Relaxed surfaces of ZnGa3ON3 (P1)

Miller indices refer to the conventional cell with roughly a = 6.4 Å, b = 6.4 Å, c = 10.4 Å, alpha = 90.0°, beta = 90.1°, gamma = 120.0°. A slab's termination, or an adsorbate's site, needn't be the most stable one. Unless it was free, the lattice is the bulk crystal's, which may come from another functional.

A (010) slab (24 Ga, 24 N, 8 O and 8 Zn atoms), relaxed in r2SCAN with the first 40 atoms held:
64
Lattice="6.3955 0 0 0.01 10.3931 0 0 0 23.216" pbc="T T F"
N 4.795 0.6 5.696
O 1.5 0.571 5.814
N 1.556 5.786 5.755
O 4.74 5.782 5.904
Ga 4.752 2.38 6.017
Zn 1.552 2.452 5.992
Ga 1.495 7.569 6.032
Zn 4.794 7.672 5.998
Zn 3.187 0.046 6.611
Ga 6.32 0.003 6.598
N 3.198 3.236 6.673
N 6.302 3.246 6.676
Ga 3.118 5.153 6.661
Ga 6.375 5.154 6.662
O 3.09 8.338 6.673
N 6.393 8.464 6.66
N 6.344 0.624 8.533
Ga 3.121 2.544 8.502
Ga 6.374 2.563 8.498
N 3.12 5.824 8.514
N 6.378 5.823 8.515
Ga 6.367 7.757 8.528
N 3.141 0.629 8.58
Ga 3.13 7.743 8.578
O 4.751 3.11 9.392
Ga 1.547 5.164 9.39
N 1.547 8.426 9.403
Ga 4.74 10.356 9.406
N 1.549 3.224 9.456
Zn 4.753 5.213 9.455
N 4.754 8.411 9.454
Ga 1.566 10.357 9.457
O 4.692 0.532 11.259
N 1.592 0.627 11.266
Ga 1.556 2.564 11.307
O 1.549 5.725 11.297
N 4.752 5.82 11.342
Ga 4.704 7.742 11.294
Zn 1.601 7.838 11.271
Zn 4.751 2.606 11.353
N 0.008 3.212 12.239
N 3.099 3.222 12.231
Ga 3.195 5.13 12.222
Ga 6.304 5.127 12.221
O 6.284 8.325 12.219
N 3.205 8.413 12.241
Ga 3.115 10.318 12.171
Zn 6.401 10.368 12.21
N 3.154 0.641 14.047
Ga 3.179 2.584 14.088
Ga 6.315 2.585 14.109
N 3.17 5.834 14.057
N 6.323 5.825 14.063
Ga 3.165 7.765 14.129
N 6.33 0.667 14.157
Ga 6.334 7.736 14.23
Zn 1.555 5.046 14.729
Ga 4.739 5.026 14.693
Ga 1.544 10.218 14.66
Ga 4.76 10.205 14.696
O 1.556 3.133 14.893
N 4.74 3.225 14.949
N 1.554 8.422 14.868
N 4.745 8.413 14.952

A (010) slab with CO added as an adsorbate (1 C, 24 Ga, 24 N, 9 O and 8 Zn atoms), relaxed in r2SCAN with the first 40 atoms held:
66
Lattice="6.3955 0 0 0.01 10.3931 0 0 0 23.216" pbc="T T F"
N 4.742 3.246 5.75
N 4.746 8.433 5.744
O 1.555 3.157 5.808
N 1.554 8.44 5.822
Ga 4.74 5.049 5.988
Zn 1.555 5.071 5.957
Ga 1.541 10.236 6.016
Ga 4.762 10.225 5.986
N 6.331 0.69 6.527
Ga 6.335 7.762 6.478
N 3.152 0.665 6.627
Ga 3.179 2.61 6.614
Ga 6.315 2.609 6.598
N 6.323 5.847 6.624
N 3.172 5.856 6.628
Ga 3.164 7.79 6.574
Zn 0.002 0.011 8.469
N 0.005 3.226 8.471
N 3.103 3.233 8.473
Ga 3.202 5.149 8.452
Ga 6.299 5.145 8.456
O 6.294 8.331 8.463
N 3.197 8.431 8.46
Ga 3.111 10.347 8.484
Ga 1.556 2.564 9.409
Zn 4.751 2.606 9.363
O 1.549 5.725 9.419
N 4.752 5.82 9.374
Ga 4.704 7.742 9.422
Zn 1.601 7.838 9.445
O 4.692 0.532 9.457
N 1.592 0.627 9.45
O 4.751 3.11 11.324
N 1.549 3.224 11.26
Ga 1.547 5.164 11.326
Zn 4.753 5.213 11.261
N 1.547 8.426 11.313
N 4.754 8.411 11.262
Ga 1.566 10.357 11.259
Ga 4.74 10.356 11.31
N 3.148 0.627 12.14
Ga 3.138 7.713 12.077
Ga 6.361 7.73 12.135
N 6.331 0.62 12.179
Ga 3.133 2.547 12.208
Ga 6.362 2.564 12.213
N 3.114 5.811 12.186
N 6.384 5.811 12.191
Zn 3.117 0.01 14.041
N 3.222 3.233 14.026
N 6.275 3.239 14.027
Ga 3.129 5.164 14.044
Ga 6.371 5.166 14.046
O 3.082 8.323 13.975
N 0.035 8.432 13.985
Ga 6.382 10.344 14.047
Ga 1.511 7.541 14.644
Zn 1.553 2.515 14.721
O 4.744 5.844 14.779
Zn 4.798 7.787 14.776
O 1.477 0.611 14.874
N 1.561 5.765 14.948
Ga 4.751 2.681 15.042
N 4.772 0.146 15.082
C 4.722 0.98 16.159
O 4.598 0.754 17.328

A (010) slab with CO added as an adsorbate (1 C, 24 Ga, 24 N, 9 O and 8 Zn atoms), relaxed in r2SCAN with the first 40 atoms held:
66
Lattice="6.3955 0 0 0.01 10.3931 0 0 0 23.216" pbc="T T F"
N 4.742 3.246 5.75
N 4.746 8.433 5.744
O 1.555 3.157 5.808
N 1.554 8.44 5.822
Ga 4.74 5.049 5.988
Zn 1.555 5.071 5.957
Ga 1.541 10.236 6.016
Ga 4.762 10.225 5.986
N 6.331 0.69 6.527
Ga 6.335 7.762 6.478
N 3.152 0.665 6.627
Ga 3.179 2.61 6.614
Ga 6.315 2.609 6.598
N 6.323 5.847 6.624
N 3.172 5.856 6.628
Ga 3.164 7.79 6.574
Zn 0.002 0.011 8.469
N 0.005 3.226 8.471
N 3.103 3.233 8.473
Ga 3.202 5.149 8.452
Ga 6.299 5.145 8.456
O 6.294 8.331 8.463
N 3.197 8.431 8.46
Ga 3.111 10.347 8.484
Ga 1.556 2.564 9.409
Zn 4.751 2.606 9.363
O 1.549 5.725 9.419
N 4.752 5.82 9.374
Ga 4.704 7.742 9.422
Zn 1.601 7.838 9.445
O 4.692 0.532 9.457
N 1.592 0.627 9.45
O 4.751 3.11 11.324
N 1.549 3.224 11.26
Ga 1.547 5.164 11.326
Zn 4.753 5.213 11.261
N 1.547 8.426 11.313
N 4.754 8.411 11.262
Ga 1.566 10.357 11.259
Ga 4.74 10.356 11.31
N 3.151 0.65 12.12
Ga 3.145 7.703 12.094
N 6.334 0.637 12.163
Ga 3.123 2.561 12.194
Ga 6.372 2.576 12.202
N 3.116 5.791 12.196
N 6.382 5.793 12.201
Ga 6.349 7.723 12.16
O 3.079 8.326 13.942
N 6.4 8.414 13.992
Ga 0.02 10.302 13.996
Zn 3.115 10.337 13.975
N 3.221 3.232 14.059
N 6.262 3.236 14.06
Ga 3.166 5.206 14.085
Ga 6.336 5.205 14.085
Ga 1.512 7.556 14.633
Zn 1.546 2.496 14.717
O 1.497 0.595 14.842
Ga 4.738 2.377 14.761
O 4.747 5.95 14.8
N 1.562 5.773 14.946
N 4.81 0.467 14.989
Zn 4.789 7.968 15.141
C 4.599 9.904 16.085
O 4.309 10.277 17.188

A (010) slab with CO added as an adsorbate (1 C, 24 Ga, 24 N, 9 O and 8 Zn atoms), relaxed in r2SCAN with the first 40 atoms held:
66
Lattice="6.3955 0 0 0.01 10.3931 0 0 0 23.216" pbc="T T F"
N 4.742 3.246 5.75
N 4.746 8.433 5.744
O 1.555 3.157 5.808
N 1.554 8.44 5.822
Ga 4.74 5.049 5.988
Zn 1.555 5.071 5.957
Ga 1.541 10.236 6.016
Ga 4.762 10.225 5.986
N 6.331 0.69 6.527
Ga 6.335 7.762 6.478
N 3.152 0.665 6.627
Ga 3.179 2.61 6.614
Ga 6.315 2.609 6.598
N 6.323 5.847 6.624
N 3.172 5.856 6.628
Ga 3.164 7.79 6.574
Zn 0.002 0.011 8.469
N 0.005 3.226 8.471
N 3.103 3.233 8.473
Ga 3.202 5.149 8.452
Ga 6.299 5.145 8.456
O 6.294 8.331 8.463
N 3.197 8.431 8.46
Ga 3.111 10.347 8.484
Ga 1.556 2.564 9.409
Zn 4.751 2.606 9.363
O 1.549 5.725 9.419
N 4.752 5.82 9.374
Ga 4.704 7.742 9.422
Zn 1.601 7.838 9.445
O 4.692 0.532 9.457
N 1.592 0.627 9.45
O 4.751 3.11 11.324
N 1.549 3.224 11.26
Ga 1.547 5.164 11.326
Zn 4.753 5.213 11.261
N 1.547 8.426 11.313
N 4.754 8.411 11.262
Ga 1.566 10.357 11.259
Ga 4.74 10.356 11.31
N 3.145 0.626 12.125
Ga 3.143 7.713 12.085
Ga 6.351 7.738 12.149
N 6.341 0.615 12.163
Ga 3.118 2.535 12.18
Ga 6.378 2.547 12.185
N 3.115 5.802 12.196
N 6.384 5.808 12.2
N 3.207 3.219 14.029
N 6.294 3.227 14.024
O 3.098 8.317 13.974
N 6.377 8.429 14.008
Zn 3.177 0 14.062
Ga 3.137 5.153 14.058
Ga 6.365 5.154 14.056
Ga 6.343 10.35 14.078
Ga 1.5 7.555 14.603
Ga 4.752 2.35 14.678
Zn 1.553 2.439 14.691
O 4.746 5.815 14.802
O 1.499 0.552 14.881
N 1.561 5.778 14.945
Zn 4.786 7.748 14.925
N 4.796 0.549 15.006
C 4.574 8.98 16.62
O 4.53 9.4 17.668

A (010) slab with CO added as an adsorbate (1 C, 24 Ga, 24 N, 9 O and 8 Zn atoms), relaxed in r2SCAN with the first 40 atoms held:
66
Lattice="6.3955 0 0 0.01 10.3931 0 0 0 23.216" pbc="T T F"
N 4.742 3.246 5.75
N 4.746 8.433 5.744
O 1.555 3.157 5.808
N 1.554 8.44 5.822
Ga 4.74 5.049 5.988
Zn 1.555 5.071 5.957
Ga 1.541 10.236 6.016
Ga 4.762 10.225 5.986
N 6.331 0.69 6.527
Ga 6.335 7.762 6.478
N 3.152 0.665 6.627
Ga 3.179 2.61 6.614
Ga 6.315 2.609 6.598
N 6.323 5.847 6.624
N 3.172 5.856 6.628
Ga 3.164 7.79 6.574
Zn 0.002 0.011 8.469
N 0.005 3.226 8.471
N 3.103 3.233 8.473
Ga 3.202 5.149 8.452
Ga 6.299 5.145 8.456
O 6.294 8.331 8.463
N 3.197 8.431 8.46
Ga 3.111 10.347 8.484
Ga 1.556 2.564 9.409
Zn 4.751 2.606 9.363
O 1.549 5.725 9.419
N 4.752 5.82 9.374
Ga 4.704 7.742 9.422
Zn 1.601 7.838 9.445
O 4.692 0.532 9.457
N 1.592 0.627 9.45
O 4.751 3.11 11.324
N 1.549 3.224 11.26
Ga 1.547 5.164 11.326
Zn 4.753 5.213 11.261
N 1.547 8.426 11.313
N 4.754 8.411 11.262
Ga 1.566 10.357 11.259
Ga 4.74 10.356 11.31
N 3.142 0.622 12.128
Ga 3.131 7.712 12.081
Ga 6.367 7.739 12.147
N 6.343 0.613 12.163
Ga 3.117 2.532 12.179
Ga 6.379 2.546 12.183
N 3.114 5.802 12.2
N 6.384 5.81 12.203
N 3.189 3.216 14.024
N 6.311 3.225 14.018
O 3.103 8.318 13.977
N 6.394 8.44 14.008
Zn 3.201 0.01 14.074
Ga 3.098 5.143 14.06
Ga 6.395 5.146 14.057
Ga 6.311 10.361 14.087
Zn 4.798 7.631 14.635
Zn 1.552 2.414 14.698
Ga 4.752 2.371 14.668
O 4.738 5.749 14.804
Ga 1.512 7.62 14.76
O 1.497 0.516 14.905
N 4.794 0.588 15.011
N 1.554 5.8 14.966
C 1.718 8.922 16.595
O 1.693 9.406 17.609

A (010) slab (24 Ga, 24 N, 8 O and 8 Zn atoms), relaxed in HSE06+D4 with the first 40 atoms held:
64
Lattice="6.3955 0 0 0.01 10.3931 0 0 0 23.216" pbc="T T F"
N 4.742 3.246 5.75
N 4.746 8.433 5.744
O 1.555 3.157 5.808
N 1.554 8.44 5.822
Ga 4.74 5.049 5.988
Zn 1.555 5.071 5.957
Ga 1.541 10.236 6.016
Ga 4.762 10.225 5.986
N 6.331 0.69 6.527
Ga 6.335 7.762 6.478
N 3.152 0.665 6.627
Ga 3.179 2.61 6.614
Ga 6.315 2.609 6.598
N 6.323 5.847 6.624
N 3.172 5.856 6.628
Ga 3.164 7.79 6.574
Zn 0.002 0.011 8.469
N 0.005 3.226 8.471
N 3.103 3.233 8.473
Ga 3.202 5.149 8.452
Ga 6.299 5.145 8.456
O 6.294 8.331 8.463
N 3.197 8.431 8.46
Ga 3.111 10.347 8.484
Ga 1.556 2.564 9.409
Zn 4.751 2.606 9.363
O 1.549 5.725 9.419
N 4.752 5.82 9.374
Ga 4.704 7.742 9.422
Zn 1.601 7.838 9.445
O 4.692 0.532 9.457
N 1.592 0.627 9.45
O 4.751 3.11 11.324
N 1.549 3.224 11.26
Ga 1.547 5.164 11.326
Zn 4.753 5.213 11.261
N 1.547 8.426 11.313
N 4.754 8.411 11.262
Ga 1.566 10.357 11.259
Ga 4.74 10.356 11.31
N 3.143 0.619 12.106
N 6.343 0.609 12.138
Ga 3.136 7.715 12.056
Ga 6.359 7.741 12.118
Ga 3.116 2.521 12.157
Ga 6.379 2.534 12.159
N 3.112 5.814 12.179
N 6.386 5.821 12.183
N 3.196 3.213 13.985
N 6.304 3.222 13.978
Ga 3.117 5.124 14.017
Ga 6.377 5.125 14.015
O 3.093 8.31 13.973
N 6.39 8.439 13.989
Zn 3.185 0.011 14.067
Ga 6.329 10.366 14.068
Ga 4.753 2.361 14.618
Ga 1.496 7.544 14.585
Zn 4.792 7.644 14.65
Zn 1.551 2.431 14.669
O 1.495 0.55 14.838
O 4.74 5.755 14.759
N 1.556 5.769 14.902
N 4.798 0.587 14.952

A (010) slab with CO added as an adsorbate (1 C, 24 Ga, 24 N, 9 O and 8 Zn atoms), relaxed in HSE06+D4 with the first 40 atoms held:
66
Lattice="6.3955 0 0 0.01 10.3931 0 0 0 23.216" pbc="T T F"
N 4.742 3.246 5.75
N 4.746 8.433 5.744
O 1.555 3.157 5.808
N 1.554 8.44 5.822
Ga 4.74 5.049 5.988
Zn 1.555 5.071 5.957
Ga 1.541 10.236 6.016
Ga 4.762 10.225 5.986
N 6.331 0.69 6.527
Ga 6.335 7.762 6.478
N 3.152 0.665 6.627
Ga 3.179 2.61 6.614
Ga 6.315 2.609 6.598
N 6.323 5.847 6.624
N 3.172 5.856 6.628
Ga 3.164 7.79 6.574
Zn 0.002 0.011 8.469
N 0.005 3.226 8.471
N 3.103 3.233 8.473
Ga 3.202 5.149 8.452
Ga 6.299 5.145 8.456
O 6.294 8.331 8.463
N 3.197 8.431 8.46
Ga 3.111 10.347 8.484
Ga 1.556 2.564 9.409
Zn 4.751 2.606 9.363
O 1.549 5.725 9.419
N 4.752 5.82 9.374
Ga 4.704 7.742 9.422
Zn 1.601 7.838 9.445
O 4.692 0.532 9.457
N 1.592 0.627 9.45
O 4.751 3.11 11.324
N 1.549 3.224 11.26
Ga 1.547 5.164 11.326
Zn 4.753 5.213 11.261
N 1.547 8.426 11.313
N 4.754 8.411 11.262
Ga 1.566 10.357 11.259
Ga 4.74 10.356 11.31
N 6.334 0.639 12.142
N 3.151 0.653 12.099
Ga 3.146 7.703 12.076
Ga 6.348 7.722 12.139
Ga 3.121 2.559 12.172
Ga 6.373 2.573 12.18
N 3.114 5.796 12.177
N 6.385 5.798 12.182
O 3.077 8.324 13.915
Zn 3.111 10.333 13.945
N 3.221 3.228 14.028
N 6.262 3.234 14.027
N 0.011 8.415 13.959
Ga 0.02 10.299 13.962
Ga 3.167 5.2 14.052
Ga 6.335 5.2 14.051
Ga 1.512 7.55 14.582
Ga 4.74 2.371 14.705
Zn 1.545 2.497 14.693
O 1.493 0.597 14.8
O 4.748 5.943 14.761
N 4.811 0.472 14.934
N 1.561 5.771 14.899
Zn 4.795 7.967 15.1
C 4.607 9.919 16.032
O 4.323 10.306 17.128

A (010) slab with CO added as an adsorbate (1 C, 24 Ga, 24 N, 9 O and 8 Zn atoms), relaxed in HSE06+D4 with the first 40 atoms held:
66
Lattice="6.3955 0 0 0.01 10.3931 0 0 0 23.216" pbc="T T F"
N 4.742 3.246 5.75
N 4.746 8.433 5.744
O 1.555 3.157 5.808
N 1.554 8.44 5.822
Ga 4.74 5.049 5.988
Zn 1.555 5.071 5.957
Ga 1.541 10.236 6.016
Ga 4.762 10.225 5.986
N 6.331 0.69 6.527
Ga 6.335 7.762 6.478
N 3.152 0.665 6.627
Ga 3.179 2.61 6.614
Ga 6.315 2.609 6.598
N 6.323 5.847 6.624
N 3.172 5.856 6.628
Ga 3.164 7.79 6.574
Zn 0.002 0.011 8.469
N 0.005 3.226 8.471
N 3.103 3.233 8.473
Ga 3.202 5.149 8.452
Ga 6.299 5.145 8.456
O 6.294 8.331 8.463
N 3.197 8.431 8.46
Ga 3.111 10.347 8.484
Ga 1.556 2.564 9.409
Zn 4.751 2.606 9.363
O 1.549 5.725 9.419
N 4.752 5.82 9.374
Ga 4.704 7.742 9.422
Zn 1.601 7.838 9.445
O 4.692 0.532 9.457
N 1.592 0.627 9.45
O 4.751 3.11 11.324
N 1.549 3.224 11.26
Ga 1.547 5.164 11.326
Zn 4.753 5.213 11.261
N 1.547 8.426 11.313
N 4.754 8.411 11.262
Ga 1.566 10.357 11.259
Ga 4.74 10.356 11.31
N 3.149 0.63 12.117
Ga 3.139 7.712 12.055
Ga 6.36 7.73 12.114
N 6.331 0.622 12.156
Ga 3.132 2.544 12.184
Ga 6.364 2.56 12.188
N 3.111 5.815 12.163
N 6.386 5.816 12.168
O 3.081 8.313 13.945
Zn 3.112 0.001 14.012
N 3.219 3.238 13.992
N 6.279 3.244 13.992
Ga 3.131 5.166 14.008
Ga 6.37 5.168 14.009
N 0.037 8.429 13.954
Ga 6.381 10.34 14.014
Ga 1.511 7.536 14.59
Zn 1.552 2.519 14.696
O 4.745 5.847 14.733
Zn 4.798 7.796 14.748
O 1.475 0.618 14.823
N 1.561 5.765 14.899
N 4.774 0.147 15.029
Ga 4.753 2.666 14.96
C 4.704 1.004 16.091
O 4.534 0.774 17.251

A (010) slab (24 Ga, 24 N, 8 O and 8 Zn atoms), relaxed in r2SCAN+rVV10 with the first 32 atoms held:
64
Lattice="6.3799 0 0 0.009 10.3699 0 0 0 23.1925" pbc="T T F"
Ga 3.112 2.539 9.745
Ga 6.359 2.559 9.741
N 3.133 0.627 9.822
N 6.329 0.624 9.775
N 3.114 5.81 9.756
N 6.36 5.809 9.758
Ga 3.124 7.725 9.82
Ga 6.35 7.738 9.77
O 4.739 3.103 10.634
Ga 1.543 5.154 10.632
N 1.542 8.406 10.644
Ga 4.728 10.334 10.646
N 1.545 3.218 10.697
Zn 4.741 5.196 10.696
N 4.743 8.394 10.694
Ga 1.56 10.333 10.697
O 4.682 0.532 12.495
N 1.587 0.624 12.502
Ga 1.552 2.557 12.542
O 1.545 5.715 12.534
Ga 4.692 7.725 12.529
Zn 1.596 7.819 12.508
Zn 4.739 2.597 12.588
N 4.74 5.807 12.577
Zn 0.001 0.009 13.48
N 0.004 3.218 13.477
N 3.095 3.226 13.475
Ga 3.193 5.138 13.496
Ga 6.284 5.134 13.492
O 6.279 8.313 13.486
N 3.189 8.412 13.489
Ga 3.103 10.324 13.466
N 4.783 0.593 6.939
N 1.552 5.77 6.997
O 1.498 0.568 7.06
O 4.727 5.77 7.147
Zn 1.549 2.447 7.237
Zn 4.78 7.658 7.241
Ga 4.74 2.373 7.26
Ga 1.49 7.551 7.276
Ga 6.305 0.003 7.846
Zn 3.179 0.043 7.861
N 3.191 3.229 7.92
N 6.286 3.238 7.922
Ga 3.111 5.142 7.907
Ga 6.358 5.143 7.908
O 3.082 8.32 7.921
N 6.377 8.445 7.908
N 3.145 0.665 15.318
Ga 3.171 2.605 15.331
Ga 6.299 2.604 15.346
N 3.162 5.843 15.316
N 6.308 5.835 15.32
N 6.314 0.689 15.414
Ga 3.155 7.772 15.371
Ga 6.32 7.746 15.464
Ga 1.536 10.216 15.93
Ga 4.729 5.04 15.959
Zn 1.551 5.057 15.99
Ga 4.749 10.201 15.961
O 1.551 3.148 16.141
N 1.55 8.422 16.125
N 4.73 3.238 16.199
N 4.733 8.41 16.205
